Relaxed surfaces of MgAlIr2 (Fm-3m)

Miller indices refer to the conventional cell with roughly a = 6.0 Å. A slab's termination, or an adsorbate's site, needn't be the most stable one. Unless it was free, the lattice is the bulk crystal's, which may come from another functional.

A (110) slab (7 Al, 14 Ir and 7 Mg atoms), relaxed in r2SCAN:
28
Lattice="4.2834 0 0 0 6.0577 0 0 0 27.1702" pbc="T T F"
Mg 0 0 6.859
Al 0 3.029 7.233
Ir 2.142 1.575 7.255
Ir 2.142 4.483 7.255
Al 2.142 0 9.29
Ir 0 1.479 9.296
Ir 0 4.578 9.296
Mg 2.142 3.029 9.364
Al 0 3.029 11.428
Mg 0 0 11.452
Ir 2.142 1.505 11.452
Ir 2.142 4.553 11.452
Al 2.142 0 13.585
Ir 0 1.518 13.585
Mg 2.142 3.029 13.585
Ir 0 4.54 13.585
Mg 0 0 15.719
Ir 2.142 1.505 15.718
Al 0 3.029 15.742
Ir 2.142 4.553 15.718
Mg 2.142 3.029 17.806
Al 2.142 0 17.88
Ir 0 1.479 17.874
Ir 0 4.578 17.874
Ir 2.142 1.575 19.916
Al 0 3.029 19.938
Ir 2.142 4.483 19.916
Mg 0 0 20.312

A (331) slab (16 Al, 32 Ir and 16 Mg atoms), relaxed in r2SCAN:
64
Lattice="4.2834 0 0 0 18.671 0 0 0 25.4378" pbc="T T F"
Mg 0 0.062 7.12
Ir 0 7.718 7.665
Ir 2.142 17.141 7.659
Al 2.142 6.418 7.986
Al 0 15.742 7.961
Mg 2.142 3.376 8.197
Ir 0 4.963 8.316
Mg 0 12.685 8.269
Ir 2.142 14.313 8.284
Ir 0 1.993 8.954
Ir 2.142 11.25 8.964
Al 0 9.785 9.243
Al 2.142 0.502 9.265
Ir 2.142 8.422 9.556
Ir 0 17.737 9.611
Mg 0 6.902 10.029
Mg 2.142 16.221 10.024
Ir 2.142 5.372 10.321
Ir 0 14.7 10.295
Al 0 3.949 10.636
Al 2.142 13.234 10.598
Ir 2.142 2.494 10.956
Ir 0 11.801 10.955
Mg 2.142 10.319 11.348
Mg 0 1.005 11.351
Ir 0 8.87 11.691
Ir 2.142 18.201 11.686
Al 2.142 7.376 12.001
Al 0 16.687 12.028
Ir 0 5.89 12.398
Ir 2.142 15.201 12.38
Mg 2.142 4.435 12.734
Mg 0 13.745 12.704
Ir 2.142 12.29 13.04
Ir 0 2.978 13.057
Al 2.142 1.493 13.41
Al 0 10.804 13.436
Ir 2.142 9.31 13.746
Ir 0 18.65 13.751
Mg 0 7.86 14.09
Mg 2.142 17.175 14.086
Ir 2.142 6.378 14.482
Ir 0 15.686 14.482
Al 0 4.945 14.84
Al 2.142 14.231 14.802
Ir 2.142 3.48 15.142
Ir 0 12.807 15.116
Mg 0 1.959 15.414
Mg 2.142 11.278 15.409
Ir 2.142 0.443 15.827
Ir 0 9.757 15.882
Al 2.142 8.395 16.195
Al 0 17.678 16.173
Ir 0 6.93 16.474
Ir 2.142 16.187 16.484
Ir 2.142 13.216 17.122
Ir 0 3.867 17.154
Mg 2.142 5.495 17.169
Mg 0 14.804 17.24
Al 2.142 2.437 17.477
Al 0 11.762 17.452
Ir 0 1.039 17.779
Ir 2.142 10.461 17.773
Mg 2.142 18.118 18.318

A (210) slab (16 Al, 32 Ir and 16 Mg atoms), relaxed in r2SCAN:
64
Lattice="6.0577 0 0 0 13.5454 0 0 0 25.1563" pbc="T T F"
Mg 0 4.009 7.072
Al 3.029 3.765 7.413
Ir 1.453 1.965 7.969
Ir 4.604 1.965 7.969
Ir 1.38 8.958 8.08
Ir 4.677 8.958 8.08
Mg 0 13.267 8.196
Mg 3.029 6.867 8.273
Al 3.029 13.53 8.53
Al 0 6.858 8.651
Ir 1.508 4.817 9.113
Ir 4.55 4.817 9.113
Ir 1.62 11.408 9.163
Ir 4.437 11.408 9.163
Al 0 2.744 9.892
Mg 3.029 2.71 9.921
Al 3.029 9.424 9.97
Mg 0 9.507 10.085
Ir 1.485 0.632 10.494
Ir 4.573 0.632 10.494
Ir 1.546 7.437 10.582
Ir 4.512 7.437 10.582
Al 0 12.153 11.091
Mg 0 5.412 11.209
Al 3.029 5.403 11.189
Mg 3.029 12.183 11.184
Ir 1.509 3.39 11.917
Ir 4.549 3.39 11.917
Ir 1.539 10.178 11.996
Ir 4.518 10.178 11.996
Mg 0 1.348 12.524
Al 3.029 1.341 12.525
Al 0 8.141 12.632
Mg 3.029 8.134 12.632
Ir 1.52 6.092 13.239
Ir 4.537 6.092 13.239
Ir 1.49 12.849 13.16
Ir 4.568 12.849 13.16
Mg 3.029 4.07 13.947
Al 0 4.079 13.967
Mg 0 10.844 13.972
Al 3.029 10.874 14.065
Ir 1.483 2.045 14.575
Ir 4.575 2.045 14.575
Ir 1.544 8.849 14.662
Ir 4.514 8.849 14.662
Mg 3.029 13.521 15.071
Al 0 0.058 15.186
Mg 0 6.772 15.236
Al 3.029 6.737 15.265
Ir 1.521 4.665 16.043
Ir 4.537 4.665 16.043
Ir 1.408 11.619 15.993
Ir 4.649 11.619 15.993
Al 3.029 2.624 16.505
Al 0 9.497 16.627
Mg 0 2.615 16.884
Mg 3.029 9.76 16.96
Ir 1.649 0.524 17.077
Ir 4.409 0.524 17.077
Ir 1.576 7.517 17.187
Ir 4.482 7.517 17.187
Al 0 5.717 17.743
Mg 3.029 5.473 18.085

A (311) slab (14 Al, 28 Ir and 14 Mg atoms), relaxed in r2SCAN with the first 22 atoms held:
56
Lattice="7.4191 0 0 2.473 8.2021 0 0 0 27.1052" pbc="T T F"
Al 6.183 0.373 11.27
Al 7.419 4.474 11.27
Ir 3.71 1.118 11.726
Ir 4.946 5.22 11.726
Mg 1.237 1.864 12.183
Mg 2.473 5.965 12.183
Ir 6.183 2.61 12.639
Ir 7.419 6.711 12.639
Al 3.71 3.355 13.096
Al 4.946 7.456 13.096
Ir 0 0 13.553
Ir 1.237 4.101 13.553
Mg 4.946 0.746 14.009
Mg 6.183 4.847 14.009
Ir 2.473 1.491 14.466
Ir 3.71 5.592 14.466
Al 7.419 2.237 14.922
Al 8.656 6.338 14.922
Ir 4.946 2.983 15.379
Ir 6.183 7.084 15.379
Mg 2.473 3.728 15.836
Mg 3.71 7.829 15.836
Ir 1.548 1.77 7.447
Al 6.254 2.593 7.763
Al 7.186 6.772 7.884
Ir 3.73 3.217 8.15
Ir 4.909 7.586 8.177
Mg 9.787 8.12 8.34
Mg 8.654 4.205 8.361
Ir 4.947 0.777 8.939
Ir 6.127 4.827 8.907
Al 3.74 5.576 9.386
Al 2.502 1.495 9.612
Ir 7.445 2.231 9.906
Ir 8.666 6.333 9.874
Mg 4.959 2.992 10.395
Mg 6.166 7.075 10.396
Ir 2.451 3.769 10.795
Ir 3.663 7.811 10.798
Ir 6.2 0.431 16.27
Ir 7.408 4.415 16.268
Al 4.94 5.198 16.746
Al 3.709 1.141 16.783
Ir 2.509 5.954 17.191
Ir 1.227 1.869 17.274
Mg 7.423 6.709 17.464
Mg 6.182 2.612 17.935
Ir 3.693 3.386 18.169
Ir 4.922 7.442 18.158
Al 1.272 4.141 18.457
Al 2.504 8.143 18.458
Ir 6.245 5.034 18.938
Ir 4.971 0.536 18.952
Mg 2.56 1.474 19.562
Mg 3.654 5.602 19.659
Ir 8.441 6.385 19.675
